Relaxed point defects in Zr6CN5 (C2/m)

Each is one defect in a periodic cell, named by the atoms that it adds and removes. Nearby atoms may have rearranged, and its site needn't be the most stable one. Unless it was free, the lattice is the bulk crystal's, which may come from another functional.

One N vacancy (C6N29Zr36), relaxed in r2SCAN:
71
Lattice="-3.7612 0 10.6447 -10.3452 -4.8887 5.3221 20.6903 0 -10.6442" pbc="T T T"
Zr 18.801 -0.036 -9.351
N 16.908 -0.01 -7.987
Zr 15.037 0 -6.632
Zr 11.335 -3.267 -4.035
Zr 8.438 -1.588 -4.013
Zr 14.083 -1.61 -3.993
Zr 11.294 -0.021 -4.006
Zr 16.958 -0.001 -4.021
N 6.568 -1.615 -2.669
N 12.242 -1.615 -2.653
Zr 7.475 -3.267 -1.287
Zr 4.726 -1.61 -1.329
Zr 10.372 -1.588 -1.308
Zr 7.516 -0.021 -1.316
Zr 13.149 -0.004 -1.306
C 2.822 -4.886 -0.001
N 0.005 -3.254 0.004
N 5.631 -3.256 0.006
N 2.822 -1.638 -0.001
N 8.463 -1.623 0.013
Zr -1.883 -3.277 1.332
Zr 3.748 -3.277 1.324
Zr 9.395 -3.276 1.291
Zr 0.913 -1.585 1.336
Zr 6.577 -1.61 1.32
Zr 12.211 -1.613 1.325
Zr 3.773 0 1.31
Zr 9.423 -0.012 1.306
N 1.883 -3.27 2.647
N -0.94 -4.88 2.661
N 4.708 -4.885 2.664
N -3.763 -3.27 2.675
N 7.524 -3.271 2.661
N -0.94 -1.637 2.661
N 4.708 -1.623 2.661
N 10.341 -1.623 2.662
N 1.902 -0.01 2.665
Zr -5.629 -3.277 3.999
Zr 0.003 -3.277 3.99
Zr 5.654 -3.276 4.032
Zr -2.794 -1.585 3.987
Zr 2.838 -1.613 3.998
Zr 8.471 -1.61 4.003
Zr 0.009 -0.036 4.03
Zr 5.625 -0.012 4.017
C -4.703 -4.886 5.323
C 0.94 -4.888 5.324
N -7.511 -3.256 5.316
N -1.886 -3.254 5.319
N 3.751 -3.258 5.309
N -4.703 -1.638 5.324
N 0.937 -1.634 5.327
N 6.585 -1.623 5.31
C -1.879 -0.003 5.323
Zr -3.768 -3.277 6.639
Zr -0.958 -1.6 6.643
Zr 1.9 -0.004 6.629
Zr 1.89 -3.282 6.651
N -2.821 -4.878 7.984
N -5.633 -3.268 7.984
N -0.008 -3.268 7.983
N -2.821 -1.622 7.984
Zr -7.532 -3.282 9.316
Zr -1.874 -3.277 9.328
Zr -4.684 -1.6 9.324
Zr -1.909 -0.001 9.344
C -6.582 -4.888 10.643
N -6.579 -1.634 10.64
C -3.763 -0.003 10.644
N -9.393 -3.258 10.658
N -10.35 -4.885 13.303
